Relaxed surfaces of Sr2CuF6 (Cmce)

Miller indices refer to the conventional cell with roughly a = 14.6 Å, b = 5.5 Å, c = 5.5 Å. A slab's termination, or an adsorbate's site, needn't be the most stable one. Unless it was free, the lattice is the bulk crystal's, which may come from another functional.

A (311) slab (8 Cu, 48 F and 16 Sr atoms, net moment 8 μB), relaxed in r2SCAN+rVV10 with the first 26 atoms held:
72
Lattice="7.9443 0 0 -2.0607 9.5636 0 0 0 27.5818" pbc="T T F"
F -0.091 2.545 11.73
Sr 0.05 5.189 12.126
Sr 4.022 5.189 12.126
Cu 2.061 2.141 12.237
Cu 6.033 2.141 12.237
Sr 2.011 8.656 12.349
Sr 5.983 8.656 12.349
F 4.212 1.737 12.745
F 2.031 6.301 13.018
F 6.013 6.307 13.01
F 2.061 3.596 13.396
F 6.033 3.596 13.396
F 1.435 1.002 13.668
F 6.709 0.806 13.914
F 0.05 7.775 14.186
F 4.022 7.775 14.186
F 0.07 5.064 14.572
F 4.052 5.07 14.564
F 3.931 0.071 14.837
Sr 0.1 2.715 15.233
Sr 4.072 2.715 15.233
Cu 0.05 9.23 15.344
Cu 4.022 9.23 15.344
Sr 2.061 6.182 15.456
Sr 6.033 6.182 15.456
F -1.771 8.826 15.852
F 6.246 6.221 7.981
F 5.983 3.036 8.123
F 2.03 0.281 8.219
F 6.103 0.295 8.2
F 2.125 2.898 8.258
F 3.711 5.177 8.701
Sr 4.084 1.536 9.111
Sr 0.055 1.61 9.071
Cu 1.987 4.53 9.137
Cu 5.904 4.636 9.106
Sr 4.106 7.607 9.078
Sr -0.05 7.662 9.137
F 0.157 4.178 9.563
F 2.045 8.731 9.741
F 5.974 8.827 9.914
F 1.769 6.126 10.097
F 5.968 5.976 10.447
F 5.297 3.457 10.552
F 2.644 3.393 10.898
F 2.173 0.706 11.041
F 5.998 0.684 11.06
F 3.969 7.529 11.455
F 0.025 7.582 11.512
F 2.114 3.842 16.127
F 6.058 3.789 16.07
F 2.145 1.123 16.521
F 5.97 1.102 16.541
F 3.438 7.978 16.684
F 0.786 7.914 17.03
F 0.115 5.395 17.134
F 4.314 5.245 17.485
F 0.108 2.544 17.668
F 4.037 2.64 17.841
F 5.925 7.193 18.019
Sr 6.132 3.709 18.444
Cu 4.096 6.841 18.445
Sr 0.144 0.197 18.511
Sr 4.059 0.271 18.471
Sr 1.976 3.764 18.504
Cu 0.178 6.735 18.476
F 2.372 6.194 18.881
F 3.958 8.473 19.324
F 2.041 1.512 19.381
F 6.114 1.526 19.363
F 0.1 8.335 19.459
F -0.164 5.15 19.601

A (510) slab (8 Cu, 48 F and 16 Sr atoms, net moment 8 μB), relaxed in r2SCAN+rVV10 with the first 30 atoms held:
72
Lattice="5.6525 0 0 0 15.8342 0 0 0 26.2761" pbc="T T F"
F 1.413 1.618 11.157
F 4.239 1.606 11.163
Cu 2.826 9.529 11.16
F 0 12.868 11.48
F 4.813 8.604 11.656
Sr 0 3.516 11.757
Sr 2.826 13.083 11.882
F 1.987 7.995 11.983
F 2.826 3.731 12.158
Cu 0 7.069 12.479
F 1.413 14.993 12.475
F 4.239 14.98 12.482
F 2.826 10.408 12.799
F 3.666 6.144 12.975
Sr 2.826 1.056 13.076
Sr 0 10.623 13.2
F 0.839 5.535 13.301
F 0 1.271 13.477
Cu 2.826 4.609 13.797
F 1.413 12.533 13.794
F 4.239 12.52 13.801
F 0 7.948 14.118
F 4.813 3.684 14.294
Sr 0 14.43 14.395
Sr 2.826 8.163 14.519
F 1.987 3.075 14.62
F 2.826 14.645 14.796
Cu 0 2.15 15.116
F 1.413 10.073 15.113
F 4.239 10.06 15.119
F 1.863 3.408 7.35
Sr 0.239 4.954 8.017
F 4.335 6.686 8.347
F 5.534 10.926 8.337
F 4.155 0.302 8.632
F 1.399 6.857 8.605
F 1.535 0.196 8.671
Cu 2.896 14.779 8.893
Sr 2.757 2.29 9.224
Sr 5.552 8.653 9.204
F 4.289 13.645 9.458
F 4.362 4.021 9.614
F 3.054 8.634 9.565
F 1.645 13.61 9.65
Cu 5.55 11.964 9.845
F 1.479 4.245 9.939
Sr 2.975 6.169 10.328
F 3.73 11.126 10.552
Sr 0.015 15.486 10.58
F 5.49 6.165 10.845
F 0.889 10.487 10.756
F 2.664 5.514 15.431
F 3.715 1.192 15.52
F 0.904 0.553 15.724
Sr 2.842 12.027 15.696
Sr 0.149 5.51 15.948
F 4.305 7.434 16.337
Cu 2.724 15.549 16.431
F 4.471 13.903 16.626
F 0.227 3.044 16.711
F 1.536 7.657 16.662
F 1.463 13.868 16.818
Sr 2.726 3.025 17.072
Sr 5.583 9.389 17.052
Cu 0.069 12.734 17.383
F 1.329 11.377 17.644
F 4.361 11.482 17.605
F 4.226 4.822 17.671
F 2.708 0.753 17.94
F 1.509 4.992 17.93
Sr 3.065 6.725 18.259
F 4.69 8.271 18.926

A (111) slab (6 Cu, 36 F and 12 Sr atoms, net moment 6 μB), relaxed in r2SCAN+rVV10 with the first 18 atoms held:
54
Lattice="7.9849 0 0 -1.9512 7.7009 0 0 0 26.6125" pbc="T T F"
F 4.691 2.463 11.539
Sr 7.227 1.728 11.981
Sr 6.251 5.579 11.981
F 1.068 0.137 12.342
F 0.088 3.997 12.351
F 3.715 5.081 12.679
F 2.34 2.513 12.829
F 1.364 6.364 12.829
Cu 4.083 2.955 13.306
Cu 3.107 6.805 13.306
F 5.825 3.396 13.783
F 4.849 7.247 13.783
F 4.45 0.828 13.933
F 0.093 1.913 14.261
F -0.888 5.773 14.271
Sr 1.914 0.331 14.632
Sr 0.938 4.181 14.632
F 3.474 3.447 15.074
F -0.4 3.837 7.212
F 4.924 7.073 7.74
F 1.732 0.287 8.294
Sr -0.141 1.76 8.256
Sr -1.085 5.773 8.287
F 5.416 1.506 8.859
F 2.261 6.323 9.098
F 3.146 2.975 9.286
Cu 3.928 7.096 9.421
Cu 4.963 3.222 9.488
F 6.776 3.527 9.863
F 4.766 5.073 9.928
F 5.609 7.661 10.137
F 0.986 2.258 10.352
F 0.013 5.972 10.367
Sr 2.83 0.625 10.513
Sr 1.96 4.515 10.865
F 3.248 7.5 11.188
F 2.965 6.111 15.424
Sr 6.205 1.395 15.747
Sr 5.335 5.284 16.099
F -1.784 7.639 16.246
F -0.806 3.652 16.261
F 0.605 5.95 16.475
F 3.399 0.837 16.684
F 1.389 2.383 16.749
Cu 3.203 2.688 17.125
Cu 2.285 6.515 17.191
F 5.019 2.935 17.327
F 3.953 7.288 17.514
F 2.749 4.404 17.754
Sr 1.265 0.137 18.326
F 6.433 5.623 18.319
Sr 0.321 4.149 18.356
F 1.29 6.538 18.872
F 0.58 2.072 19.4

A (401) slab (8 Cu, 48 F and 16 Sr atoms, net moment 8 μB), relaxed in r2SCAN+rVV10 with the first 27 atoms held:
72
Lattice="5.5821 0 0 -2.7911 13.5563 0 0 0 28.3322" pbc="T T F"
F 1.388 3.828 12.063
F 4.18 3.828 12.063
F -1.05 11.085 12.379
Sr 0 1.863 12.472
F 0 8.401 12.834
Cu 2.791 11.785 12.842
F 2.791 1.612 12.851
Sr 2.791 8.15 13.213
F 1.05 12.485 13.306
F 1.403 6.185 13.622
F 4.194 6.185 13.622
F -1.741 13.441 13.939
Sr 2.791 4.22 14.031
Cu 2.791 0.585 14.402
F 0 3.969 14.411
F 2.791 10.758 14.393
Sr 0 10.507 14.773
F 4.532 1.285 14.865
F -1.403 8.542 15.182
F 1.388 8.542 15.182
F 1.741 2.242 15.499
Sr 0 6.577 15.591
Cu 0 2.942 15.962
F 2.791 6.325 15.971
F 0 13.115 15.953
Sr 2.791 12.864 16.333
F 3.841 3.642 16.425
F 1.196 3.021 8.121
F 4.188 3.01 8.083
F 2.817 8.377 8.38
Cu -0.112 4.297 8.509
Sr -0.035 0.892 8.613
F -1.423 12.604 8.824
F 1.449 12.515 8.905
F 4.148 5.508 9.134
F 1.173 5.29 9.414
Sr 2.871 10.593 9.44
Cu 2.772 7.101 9.7
F -0.153 10.526 9.796
Sr 2.759 3.484 10.119
F 1.397 1.47 10.443
F 4.169 1.474 10.457
F 1.119 7.786 10.46
Sr -0.005 12.935 10.807
F -1.746 8.652 10.91
F 2.935 6.116 11.28
Cu -0.002 9.398 11.254
F 2.827 12.837 11.29
Sr 0.001 5.891 11.683
F 1.727 10.202 11.697
F -1.372 10.874 16.809
F 1.436 10.872 16.799
F 1.044 4.556 17.091
Sr 2.854 8.864 17.205
F 0.053 1.891 17.5
Cu 2.764 5.412 17.558
F -1.129 6.303 17.84
Sr 2.626 1.867 18.01
F 1.438 7.044 18.125
F 1.322 13.409 18.217
F -1.498 13.213 18.501
Sr 0.061 11.37 18.775
F 2.841 4.373 19.061
F -1.177 9.137 19.157
F 1.421 9.407 19.155
Sr -0.167 4.266 19.306
Cu 0.304 7.916 19.416
F 1.201 2.327 19.923
F 4.088 2.295 19.869
Sr 5.357 0.424 20.188
F -0.175 6.41 20.365
F 0.92 12.401 20.73

A (100) slab (4 Cu, 24 F and 8 Sr atoms, net moment 4 μB), relaxed in r2SCAN+rVV10 with the first 12 atoms held:
36
Lattice="5.5821 0 0 0 5.6525 0 0 0 30.3625" pbc="T T F"
F 2.791 0 13.3
F 0 2.826 13.3
Sr 0 0 13.756
Sr 2.791 2.826 13.756
F 1.388 1.413 15.181
F 4.18 1.413 15.181
F 1.403 4.239 15.181
F 4.194 4.239 15.181
Sr 2.791 0 16.607
Sr 0 2.826 16.607
F 0 0 17.062
F 2.791 2.826 17.062
F 4.557 1.374 8.026
F 3.816 4.2 8.026
Sr 2.955 2.492 9.172
Sr 5.418 5.318 9.172
F 2.273 0.124 9.581
F 0.518 2.95 9.581
F 4.377 0.912 11.191
F 3.996 3.738 11.191
Cu 2.675 0.002 11.416
Cu 0.116 2.829 11.416
F 1.826 2.024 11.63
F 0.965 4.85 11.63
F 4.617 2.024 18.733
F 3.756 4.85 18.733
Cu 5.466 0.002 18.947
Cu 2.907 2.829 18.947
F 1.586 0.912 19.171
F 1.205 3.738 19.171
F 5.064 0.124 20.781
F 3.309 2.95 20.781
Sr 0.164 2.492 21.191
Sr 2.627 5.318 21.191
F 1.766 1.374 22.336
F 1.025 4.2 22.336

A (311) slab (12 Cu, 72 F and 24 Sr atoms, net moment 12 μB), relaxed in r2SCAN+rVV10 with the first 36 atoms held:
108
Lattice="7.9443 0 0 -2.0607 9.5636 0 0 0 33.7958" pbc="T T F"
F 6.709 0.806 13.914
F 0.05 7.775 14.186
F 4.022 7.775 14.186
F 0.07 5.064 14.572
F 4.052 5.07 14.564
F 3.931 0.071 14.837
Sr 0.1 2.715 15.233
Sr 4.072 2.715 15.233
Cu 0.05 9.23 15.344
Cu 4.022 9.23 15.344
Sr 2.061 6.182 15.456
Sr 6.033 6.182 15.456
F -1.771 8.826 15.852
F 2.091 3.833 16.117
F 6.053 3.827 16.125
F 2.11 1.121 16.503
F 6.083 1.121 16.503
F 3.396 8.091 16.775
F 0.726 7.895 17.021
F 0.1 5.301 17.293
F 4.072 5.301 17.293
F 0.129 2.596 17.671
F 4.092 2.59 17.679
F 5.892 7.16 17.944
Sr 0.149 0.24 18.34
Sr 4.121 0.24 18.34
Cu 0.1 6.756 18.451
Cu 4.072 6.756 18.451
Sr 2.11 3.708 18.563
Sr 6.083 3.708 18.563
F 2.251 6.352 18.959
F 2.13 1.352 19.232
F 6.112 1.359 19.224
F 0.1 8.211 19.61
F 4.072 8.211 19.61
F -0.527 5.617 19.882
F 1.914 0.19 7.965
F 6.141 0.199 8.037
F 5.917 2.99 8.001
F 6.115 6.134 7.961
F 2.147 2.85 8.299
Sr 4.093 1.378 8.837
F 3.577 5.158 8.794
Sr 0.076 1.523 8.876
Sr 4.053 7.547 9.016
Sr -0.184 7.635 9.036
Cu 5.806 4.535 9.064
Cu 1.855 4.466 9.163
F 1.96 8.582 9.386
F 0.039 3.968 9.566
F 5.885 8.826 9.895
F 1.455 6.089 9.985
F 5.047 3.342 10.414
F 5.949 5.834 10.455
F 2.486 0.995 10.674
F 5.483 0.578 11.011
F 2.217 3.791 11.217
F -0.15 1.763 11.403
F 3.86 7.469 11.392
F -0.089 7.678 11.443
Cu 6.005 2.065 12.022
Cu 2.062 2.117 12.119
Sr 4.102 5.129 12.127
Sr 0.07 5.246 12.071
Sr 1.856 8.705 12.312
Sr 5.816 8.673 12.344
F 4.259 2.171 12.819
F 2.044 6.278 12.97
F 6.005 6.335 13.046
F 6.476 3.547 13.067
F 1.753 0.573 13.201
F 1.867 3.173 13.645
F 4.315 3.249 20.15
F 4.429 5.85 20.595
F 0.177 0.088 20.75
F -0.294 2.876 20.729
F 4.138 0.144 20.825
F 1.923 4.252 20.977
Sr 2.266 7.281 21.484
Sr 6.25 7.313 21.452
Sr 6.112 1.177 21.725
Sr 2.08 1.294 21.669
Cu 4.12 4.306 21.677
Cu 0.177 4.357 21.774
F 6.332 4.66 22.393
F 4.21 8.308 22.353
F 0.261 8.517 22.404
F 3.965 2.631 22.579
F 0.7 5.845 22.785
F 3.696 5.428 23.122
F 0.233 0.588 23.341
F 1.135 3.081 23.382
F 4.728 0.333 23.811
F 6.181 7.16 23.901
F 6.143 2.454 24.23
F 2.161 7.404 24.41
Cu 4.327 1.956 24.632
Cu 0.376 1.887 24.732
Sr 0.068 8.439 24.78
Sr 4.306 8.352 24.76
Sr 6.106 4.9 24.92
F 2.605 1.264 25.002
Sr 2.089 5.044 24.959
F 4.035 3.573 25.497
F 0.067 0.288 25.835
F 0.265 3.432 25.795
F 0.041 6.223 25.759
F 4.268 6.233 25.831

A (111) slab (10 Cu, 60 F and 20 Sr atoms, net moment 10 μB), relaxed in r2SCAN+rVV10 with the first 34 atoms held:
90
Lattice="7.9849 0 0 -1.9512 7.7009 0 0 0 34.2903" pbc="T T F"
F 5.825 3.396 13.783
F 4.849 7.247 13.783
F 4.45 0.828 13.933
F 0.093 1.913 14.261
F -0.888 5.773 14.271
Sr 1.914 0.331 14.632
Sr 0.938 4.181 14.632
F 3.474 3.447 15.074
F 2.74 6.015 15.378
Sr 6.251 1.43 15.82
Sr 5.276 5.28 15.82
F -0.883 3.689 16.181
F -1.864 7.549 16.19
F 3.715 0.932 16.518
F 1.364 2.215 16.668
F 0.389 6.065 16.668
Cu 3.107 2.656 17.145
Cu 2.131 6.507 17.145
F 4.849 3.098 17.622
F 3.874 6.948 17.622
F 2.498 4.38 17.772
F 7.097 1.624 18.11
F 6.126 5.465 18.1
Sr 0.938 0.032 18.471
Sr -0.038 3.883 18.471
F 1.523 6.999 18.913
F 2.74 1.866 19.217
Sr 5.276 1.131 19.659
Sr 4.3 4.982 19.659
F 6.121 3.4 20.029
F 5.151 7.241 20.019
F 1.764 4.484 20.357
F 0.389 1.916 20.507
F -0.587 5.767 20.507
F -0.577 3.748 7.162
F 4.901 7.055 7.785
F 1.625 0.291 8.25
Sr -0.293 1.708 8.275
Sr -1.085 5.724 8.254
F 2.241 6.119 8.841
F 5.221 1.454 8.934
F 3.122 3.083 9.352
Cu 3.8 6.991 9.384
Cu 4.943 3.237 9.53
F 6.765 3.454 9.84
F 4.887 5.106 9.897
F 7.306 0.019 10.269
F 0.945 2.273 10.305
F -0.025 6.055 10.34
Sr 2.812 0.73 10.357
Sr 1.899 4.606 10.881
F 2.889 7.161 11.078
F 4.723 2.334 11.576
Sr 7.247 1.806 12.015
Sr 6.244 5.723 12.033
F 1.217 0.236 12.28
F -0.005 4.052 12.301
F 3.817 5.117 12.589
F 2.297 2.757 12.782
F 1.363 6.177 13.034
Cu 4.077 2.965 13.289
Cu 3.096 6.797 13.3
Cu 2.137 2.348 21.001
Cu 1.167 6.217 20.99
F 2.899 6.836 21.256
F 3.917 2.556 21.508
F 2.397 0.196 21.702
F 6.219 1.261 21.989
F 4.997 5.077 22.011
Sr 6.951 3.507 22.275
Sr 6.004 7.291 22.257
F 1.491 2.979 22.714
F 1.373 5.852 23.212
Sr 4.315 0.707 23.41
Sr 3.402 4.583 23.933
F 5.269 3.04 23.985
F -1.092 5.293 24.022
F 4.287 6.959 23.95
F 1.326 0.207 24.393
F 7.434 1.859 24.45
Cu 1.271 2.076 24.76
F 3.092 2.23 24.938
Cu 0.463 6.022 24.906
F 0.993 3.859 25.356
F 2.021 6.895 25.449
Sr 6.507 3.605 26.016
F 4.589 5.022 26.04
Sr 5.347 7.29 26.036
F -0.638 5.958 26.505
F 6.791 1.565 27.128

A (510) slab (12 Cu, 72 F and 24 Sr atoms, net moment 12 μB), relaxed in r2SCAN+rVV10 with the first 42 atoms held:
108
Lattice="5.6525 0 0 0 15.8342 0 0 0 31.551" pbc="T T F"
F 2.826 10.408 12.799
F 3.666 6.144 12.975
Sr 2.826 1.056 13.076
Sr 0 10.623 13.2
F 0.839 5.535 13.301
F 0 1.271 13.477
Cu 2.826 4.609 13.797
F 1.413 12.533 13.794
F 4.239 12.52 13.801
F 0 7.948 14.118
F 4.813 3.684 14.294
Sr 0 14.43 14.395
Sr 2.826 8.163 14.519
F 1.987 3.075 14.62
F 2.826 14.645 14.796
Cu 0 2.15 15.116
F 1.413 10.073 15.113
F 4.239 10.06 15.119
F 2.826 5.488 15.437
F 3.666 1.224 15.612
Sr 2.826 11.97 15.713
Sr 0 5.703 15.838
F 0.839 0.615 15.939
F 0 12.185 16.114
F 1.413 7.613 16.431
F 4.239 7.601 16.438
Cu 2.826 15.524 16.435
F 0 3.028 16.755
F 4.813 14.598 16.931
Sr 0 9.51 17.032
Sr 2.826 3.243 17.156
F 1.987 13.989 17.257
F 2.826 9.725 17.433
F 4.239 5.141 17.757
F 1.413 5.153 17.75
Cu 0 13.064 17.754
F 2.826 0.568 18.074
F 3.666 12.138 18.25
Sr 2.826 7.05 18.351
Sr 0 0.783 18.475
F 0.839 11.53 18.576
F 0 7.265 18.752
F 1.854 3.422 7.351
Sr 0.255 4.969 8.038
F 4.366 6.717 8.336
F 5.599 10.948 8.314
F 4.158 0.274 8.599
F 1.42 6.883 8.603
F 1.552 0.153 8.667
Cu 2.919 14.743 8.892
Sr 2.746 2.273 9.205
Sr 5.591 8.688 9.198
F 4.331 13.618 9.44
F 3.112 8.677 9.544
F 4.349 4.031 9.594
F 1.674 13.556 9.644
Cu 5.611 11.98 9.828
F 1.499 4.267 9.98
Sr 2.995 6.203 10.296
F 3.812 11.117 10.544
Sr 0.021 15.471 10.558
F 0.944 10.494 10.741
F 5.479 6.15 10.849
F 4.222 1.567 11.083
F 1.363 1.651 11.103
Cu 2.869 9.57 11.14
F 0.03 12.814 11.504
F 4.86 8.613 11.68
Sr 5.581 3.559 11.758
F 1.989 7.992 11.895
Sr 2.818 12.96 11.891
F 2.984 3.652 12.197
F 1.471 14.998 12.426
F 4.185 14.963 12.41
Cu 0.008 7.062 12.476
F 1.359 2.71 19.141
F 4.297 2.675 19.125
Cu 2.834 10.612 19.074
F 0.158 14.021 19.354
Sr 5.644 4.713 19.66
F 4.816 9.682 19.656
Sr 2.755 14.114 19.793
F 2.034 9.06 19.871
F 2.857 4.86 20.047
F 4.189 0.189 20.448
Cu 0.043 8.103 20.411
F 1.395 0.273 20.468
F 2.653 11.523 20.702
F 3.771 7.179 20.81
Sr 2.848 2.202 20.993
F 0.986 6.556 21.007
Sr 0.168 11.47 21.255
F 4.325 13.407 21.571
Cu 2.785 5.693 21.723
F 4.501 4.117 21.907
F 0.285 8.997 22.007
F 1.523 13.643 21.957
F 1.505 4.055 22.111
Sr 5.572 15.401 22.346
Sr 2.765 8.986 22.353
Cu 0.092 2.931 22.659
F 4.378 1.686 22.884
F 4.246 10.791 22.948
F 1.331 1.565 22.952
F 2.773 6.725 23.237
F 1.54 10.956 23.215
Sr 3.081 12.705 23.513
F 4.68 14.252 24.199

A (401) slab (12 Cu, 72 F and 24 Sr atoms, net moment 12 μB), relaxed in r2SCAN+rVV10 with the first 36 atoms held:
108
Lattice="5.5821 0 0 -2.7911 13.5563 0 0 0 34.5711" pbc="T T F"
Cu 2.791 0.585 14.402
F 0 3.969 14.411
F 2.791 10.758 14.393
Sr 0 10.507 14.773
F 4.532 1.285 14.865
F -1.403 8.542 15.182
F 1.388 8.542 15.182
F 1.741 2.242 15.499
Sr 0 6.577 15.591
Cu 0 2.942 15.962
F 2.791 6.325 15.971
F 0 13.115 15.953
Sr 2.791 12.864 16.333
F 3.841 3.642 16.425
F -1.388 10.899 16.742
F 1.403 10.899 16.742
F 1.05 4.599 17.058
Sr 2.791 8.933 17.151
F 0 1.916 17.513
Cu 2.791 5.299 17.522
F 0 8.682 17.53
Sr 2.791 1.665 17.892
F -1.05 5.999 17.985
F -1.403 13.256 18.301
F 1.388 13.256 18.301
F 1.741 6.956 18.618
Sr 0 11.29 18.71
F 2.791 4.273 19.073
Cu 0 7.656 19.081
F 2.791 11.039 19.09
Sr 0 4.021 19.452
F 3.841 8.356 19.544
F 1.403 2.056 19.861
F 4.194 2.056 19.861
F 1.05 9.313 20.178
Sr 0 0.091 20.27
F 4.196 2.945 8.097
F 1.195 2.973 8.129
F 2.835 8.3 8.405
Cu -0.114 4.254 8.498
Sr -0.027 0.834 8.633
F -1.396 12.549 8.773
F 1.482 12.427 8.908
F 4.131 5.477 9.068
F 1.162 5.275 9.388
Sr 2.915 10.52 9.408
Cu 2.8 7.005 9.711
F -0.178 10.445 9.785
Sr 2.757 3.433 10.108
F 1.417 1.415 10.444
F 4.16 1.38 10.479
F 1.228 7.756 10.568
Sr 0 12.856 10.772
F -1.655 8.525 10.969
F 2.969 5.981 11.267
Cu 0.044 9.378 11.284
F 2.934 12.81 11.269
F 1.769 10.24 11.627
Sr 0.001 5.861 11.679
F 1.328 3.806 11.997
F 4.273 3.767 11.957
F -1.031 11.036 12.408
Sr 0.014 1.774 12.488
Cu 2.823 11.784 12.834
F 2.752 1.698 12.903
F 0.129 8.499 12.925
Sr 2.764 8.138 13.211
F 1.086 12.544 13.224
F 1.417 6.151 13.616
F 4.197 6.187 13.64
Sr 2.814 4.188 13.972
F -1.735 13.426 13.955
F 0.012 6.628 20.647
Cu 2.774 10.015 20.655
F -0.182 13.466 20.853
Sr 2.822 6.367 21.062
F -1.068 10.714 21.107
F 1.457 4.357 21.494
F 4.202 4.385 21.517
F 1.782 11.787 21.654
Sr 2.845 2.356 21.851
F -0.202 1.746 22.067
F 2.683 8.945 22.186
Cu 0.002 12.287 22.283
Sr 0.026 8.693 22.595
F -1.339 6.732 23.073
F 1.446 6.709 23.083
F -1.564 12.982 23.206
Sr 0.112 4.705 23.49
F 3.879 0.173 23.598
F 0.189 10.992 23.599
Cu -0.096 1.254 23.86
F 1.434 2.433 23.937
F 4.073 2.92 24.159
Sr 2.564 11.201 24.253
F -1.508 9.241 24.468
F 1.272 8.966 24.85
Sr 2.874 7.188 25.066
F 4.252 5.221 25.417
F 1.625 5.038 25.478
Sr 2.487 0.12 25.616
F 0.054 0.588 25.565
Cu 3.08 3.779 25.614
F -1.585 11.684 26.084
F 1.12 11.755 26.114
Sr -0.268 9.825 26.44
F 2.546 2.296 26.535
F 3.718 8.236 27.021
